Relaxed crystal structures

CuNbWO6 (P-421m), relaxed in r2SCAN:
{"group": "P-42_1m", "cell": {"a": 4.68, "c": 9.602}, "sites": [["Cu", "2c", 0, 0.5, 0.3963], ["Nb", "2c", 0, 0.5, 0.085], ["W", "2c", 0, 0.5, 0.7355], ["O", "4e", 0.3033, 0.8033, 0.0787], ["O", "4e", 0.2815, 0.7815, 0.7818], ["O", "4e", 0.2935, 0.7935, 0.3823]]}

CuNbMoO6 (P21), relaxed in r2SCAN:
{"group": "P2_1", "cell": {"a": 4.685, "b": 4.686, "c": 9.491, "beta": 92.77}, "sites": [["Cu", "2a", 0.8389, 0.42, 0.4015], ["Nb", "2a", 0.7623, 0.4453, 0.0849], ["Mo", "2a", 0.7098, 0.4515, 0.7317], ["O", "2a", 0.0589, 0.7651, 0.0787], ["O", "2a", 0.4582, 0.156, 0.0783], ["O", "2a", 0.0029, 0.7442, 0.7776], ["O", "2a", 0.4436, 0.1734, 0.7775], ["O", "2a", 0.083, 0.7649, 0.3927], ["O", "2a", 0.5011, 0.1695, 0.3795]]}

Na3CuNb4O12 (R-3), relaxed in r2SCAN:
{"group": "R-3", "cell": {"a": 5.32, "c": 60.832}, "sites": [["Cu", "6c", 0, 0, 0.3427], ["Na", "6c", 0, 0, 0.4084], ["Na", "6c", 0, 0, 0.0875], ["Na", "6c", 0, 0, 0.1605], ["Nb", "6c", 0, 0, 0.0342], ["Nb", "6c", 0, 0, 0.7101], ["Nb", "6c", 0, 0, 0.7859], ["Nb", "6c", 0, 0, 0.462], ["O", "18f", 0.3444, 0.3065, 0.0208], ["O", "18f", 0.3216, 0.0501, 0.0571], ["O", "18f", 0.0114, 0.6158, 0.1055], ["O", "18f", 0.9886, 0.384, 0.1424]]}

Na3CuNb4O12 (P-1), relaxed in r2SCAN:
{"group": "P-1", "cell": {"a": 5.322, "b": 5.364, "c": 20.599, "alpha": 84.13, "beta": 87.8, "gamma": 59.73}, "sites": [["Cu", "2i", 0.4542, 0.7745, 0.0213], ["Na", "2i", 0.4846, 0.6116, 0.2278], ["Na", "2i", 0.8187, 0.9288, 0.2661], ["Na", "2i", 0.8328, 0.8413, 0.4815], ["Nb", "2i", 0.814, 0.9845, 0.1079], ["Nb", "2i", 0.1414, 0.3152, 0.1348], ["Nb", "2i", 0.1596, 0.2233, 0.3594], ["Nb", "2i", 0.492, 0.5471, 0.3875], ["O", "2i", 0.1246, 0.031, 0.0711], ["O", "2i", 0.8362, 0.6635, 0.071], ["O", "2i", 0.4595, 0.3107, 0.0674], ["O", "2i", 0.0863, 0.6399, 0.1758], ["O", "2i", 0.8644, 0.2345, 0.1752], ["O", "2i", 0.493, 0.0207, 0.176], ["O", "2i", 0.2183, 0.8981, 0.3186], ["O", "2i", 0.811, 0.5223, 0.3186], ["O", "2i", 0.4379, 0.3044, 0.3188], ["O", "2i", 0.2133, 0.4666, 0.4281], ["O", "2i", 0.8405, 0.2477, 0.4283], ["O", "2i", 0.4337, 0.8724, 0.4283]]}

Na3CuNb2Sb2O12 (P-1), relaxed in r2SCAN:
{"group": "P-1", "cell": {"a": 5.326, "b": 5.347, "c": 20.873, "alpha": 83.88, "beta": 86.78, "gamma": 59.79}, "sites": [["Cu", "2i", 0.5158, 0.7484, 0.024], ["Na", "2i", 0.5069, 0.6071, 0.2301], ["Na", "2i", 0.8374, 0.9248, 0.2708], ["Na", "2i", 0.8339, 0.8409, 0.4819], ["Sb", "2i", 0.8457, 0.98, 0.1199], ["Sb", "2i", 0.1725, 0.3137, 0.1256], ["Nb", "2i", 0.1702, 0.2217, 0.361], ["Nb", "2i", 0.5014, 0.5449, 0.3889], ["O", "2i", 0.1497, 0.0349, 0.071], ["O", "2i", 0.8754, 0.6648, 0.071], ["O", "2i", 0.5046, 0.3003, 0.0682], ["O", "2i", 0.1219, 0.6305, 0.1767], ["O", "2i", 0.8873, 0.2372, 0.1768], ["O", "2i", 0.5157, 0.011, 0.1765], ["O", "2i", 0.2327, 0.8944, 0.3209], ["O", "2i", 0.8251, 0.5203, 0.3209], ["O", "2i", 0.4526, 0.301, 0.3211], ["O", "2i", 0.2186, 0.4662, 0.429], ["O", "2i", 0.8464, 0.2459, 0.4291], ["O", "2i", 0.4395, 0.8721, 0.4291]]}

Na3CuNb2Sb2O12 (P-1), relaxed in r2SCAN:
{"group": "P-1", "cell": {"a": 5.337, "b": 5.333, "c": 21.59, "alpha": 95.06, "beta": 93.63, "gamma": 60.01}, "sites": [["Cu", "2i", 0.1274, 0.1862, 0.0007], ["Na", "2i", 0.4723, 0.9226, 0.2393], ["Na", "2i", 0.8106, 0.266, 0.2792], ["Na", "2i", 0.8314, 0.3281, 0.4825], ["Sb", "2i", 0.7884, 0.2316, 0.1334], ["Sb", "2i", 0.1354, 0.5604, 0.1391], ["Nb", "2i", 0.1526, 0.6261, 0.3659], ["Nb", "2i", 0.4889, 0.9674, 0.3928], ["O", "2i", 0.0839, 0.2546, 0.0852], ["O", "2i", 0.8376, 0.8714, 0.0844], ["O", "2i", 0.4499, 0.4994, 0.0853], ["O", "2i", 0.0721, 0.9209, 0.1878], ["O", "2i", 0.8537, 0.5201, 0.1875], ["O", "2i", 0.4754, 0.2924, 0.1902], ["O", "2i", 0.2114, 0.2696, 0.3273], ["O", "2i", 0.8039, 0.8957, 0.3273], ["O", "2i", 0.4299, 0.6777, 0.3272], ["O", "2i", 0.2108, 0.9169, 0.4316], ["O", "2i", 0.8373, 0.6972, 0.4316], ["O", "2i", 0.4306, 0.3239, 0.4315]]}

Na3CuNb2Sb2O12 (R-3), relaxed in r2SCAN:
{"group": "R-3", "cell": {"a": 5.323, "c": 61.274}, "sites": [["Na", "6c", 0, 0, 0.3406], ["Cu", "6c", 0, 0, 0.4097], ["Na", "6c", 0, 0, 0.0912], ["Na", "6c", 0, 0, 0.1608], ["Sb", "6c", 0, 0, 0.0412], ["Sb", "6c", 0, 0, 0.7114], ["Nb", "6c", 0, 0, 0.7862], ["Nb", "6c", 0, 0, 0.4623], ["O", "18f", 0.3447, 0.2871, 0.0248], ["O", "18f", 0.322, 0.0265, 0.061], ["O", "18f", 0.0138, 0.6112, 0.1057], ["O", "18f", 0.9886, 0.3812, 0.1425]]}
